Relaxed structures from a DFT study of N on O's site in amorphous InGaZnO4 of low density (4.75 g/cm³)

They can include metastable forms and reference structures, such as a clean host or a free molecule. Learned potentials proposed many of the starting structures, and made any amorphous part.

A periodic cell (Ga24In24NO95Zn24, charge -1), relaxed in HSE06:
168
Lattice="13.7735 0 0 0 13.7735 0 0 0 13.7735" pbc="T T T"
O 8.666 8.444 0.013
O 3.47 9.827 0.036
O 0.898 12.252 0.089
Ga 13.132 1.536 0.235
O 11.937 0.142 0.263
O 8.612 2.204 0.422
O 2.549 7.057 0.362
O 5.712 7.76 0.409
O 5.418 2.788 0.549
O 9.904 5.403 0.632
Ga 1.887 10.783 0.595
Ga 2.503 5.223 0.724
In 10.611 8.93 0.687
Zn 4.729 1.017 0.826
Ga 7.495 7.175 0.809
Zn 12.539 12.131 0.757
O 3.004 0.272 0.997
O 6.787 10.846 0.977
Zn 6.995 12.702 0.987
O 12.383 4.864 1.307
O 7.216 5.368 1.439
In 4.067 7.639 1.67
O 8.737 13.365 1.811
Zn 5.578 4.195 1.858
O 4.014 5.339 1.883
O 13.355 2.062 1.954
O 1.474 4.58 2.144
Ga 10.967 5.762 2.133
O 6.051 0.344 2.153
In 7.926 1.418 2.306
O 11.12 7.579 2.272
O 9.864 10.089 2.309
O 2.353 11.361 2.279
Ga 13.524 3.89 2.432
Zn 7.758 9.984 2.375
O 7.679 8.011 2.577
O 11.933 12.515 2.587
O 4.812 9.442 2.82
In 2.413 13.559 2.883
O 7.107 3.146 3.048
In 9.978 12.086 2.991
Zn 12.772 0.414 3.065
Zn 8.057 4.875 3.192
Ga 3.763 10.861 3.296
O 9.923 5.087 3.518
O 3.179 7.392 3.506
Zn 10.113 8.509 3.514
O 3.708 1.397 3.694
In 2.574 5.431 3.703
Ga 5.236 0.354 3.816
O 4.158 12.587 3.928
O 0.716 13.738 3.868
O 8.078 11.061 4.04
N 12.909 4.358 4.078
O 9.548 2.173 4.388
O 6.886 5.885 4.447
Ga 7.517 7.56 4.367
In 11.069 3.693 4.618
O 3.95 4.139 4.649
O 6.801 0.593 4.721
In 4.394 8.558 4.719
O 12.197 1.095 4.858
Zn 7.658 2.439 4.894
O 9.738 13.012 4.886
O 9.096 8.261 5.033
O 3.335 10.292 5.049
Zn 7.793 12.77 5.036
Ga 3.224 2.504 5.125
Ga 10.475 0.811 5.34
O 1.484 5.766 5.429
O 6.481 8.698 5.547
O 1.447 2.571 5.555
In 5.502 4.97 5.733
In 0.343 0.778 5.768
In 0.131 4.257 5.925
In 8.242 10.005 5.87
Zn 3.184 11.942 5.939
O 6.699 3.358 6.144
O 4.449 7.047 6.087
O 4.065 1.65 6.513
O 1.894 13.3 6.473
O 11.832 3.834 6.587
Zn 2.709 6.439 6.666
O 7.391 11.803 6.709
O 10.262 1.391 7.102
Zn 5.788 2.113 7.23
In 5.894 7.748 7.446
O 4.313 12.699 7.383
Ga 3.143 0.4 7.506
O 13.311 1.473 7.633
O 6.076 5.574 7.628
O 9.331 9.868 7.636
Ga 11.716 2.412 7.719
O 3.536 4.859 7.661
O 6.841 0.598 7.827
Ga 6.084 12.703 7.756
Zn 8.706 0.837 8.033
O 0.645 4.274 8.158
O 7.722 7.476 8.328
O 2.173 7.152 8.414
Zn 0.886 2.249 8.81
In 8.562 11.363 8.785
Ga 2.112 5.209 8.893
Ga 7.409 5.752 8.893
O 4.998 8.928 8.867
O 2.472 1.164 9.001
O 5.646 2.974 8.991
Ga 4.835 4.629 9.022
Zn 9.104 8.522 9.065
O 9.469 13.099 9.142
O 12.636 6.819 9.237
O 6.558 11.762 9.233
O 11.49 3.156 9.427
O 8.851 4.949 9.499
Zn 3.439 8.163 9.634
In 13.078 4.791 9.808
In 0.575 7.851 9.759
O 8.395 1.758 9.886
O 3.312 4.443 10.146
O 5.973 5.72 10.115
Ga 6.504 1.889 10.159
Zn 9.644 3.331 10.168
O 8.285 9.93 10.33
In 6.107 10.044 10.251
O 5.402 0.422 10.502
O 1.19 5.874 10.522
Zn 3.469 1.038 10.602
O 0.254 2.895 10.593
O 2.02 9.065 10.601
Ga 9.358 0.275 10.663
O 9.615 7.577 10.751
Zn 12.341 2.096 11.011
O 12.994 9.025 10.98
In 11.648 7.404 11.058
O 10.958 0.864 11.248
Zn 8.968 5.779 11.274
O 3.663 7.154 11.418
O 12.023 5.406 11.484
Ga 2.827 5.441 11.621
O 6.523 2.752 11.832
O 6.335 8.634 11.792
O 5.373 11.186 11.847
Zn 8.379 8.698 11.901
Ga 5.033 12.97 11.878
O 3.182 13.243 11.913
O 9.581 4.024 12.05
In 5.669 6.606 12.008
O 3.45 2.276 12.067
Zn 1.571 2.84 12.085
O 8.658 0.073 12.336
Ga 4.881 3.251 12.607
In 2.409 8.469 12.562
O 4.469 5.021 12.691
O 7.592 6.081 12.696
Ga 12.965 9.403 12.787
Zn 7.239 1.294 12.904
O 1.819 4.578 12.943
O 0.83 1.255 12.976
O 11.947 2.6 13.032
O 11.822 7.927 13.109
In 11.437 4.605 13.218
In 10.286 1.059 13.276
Ga 2.001 13.631 13.266
O 5.921 13.683 13.349
In 5.58 9.84 13.464
O 0.846 9.437 13.589
In 8.273 4.282 13.693
O 11.869 10.537 13.723
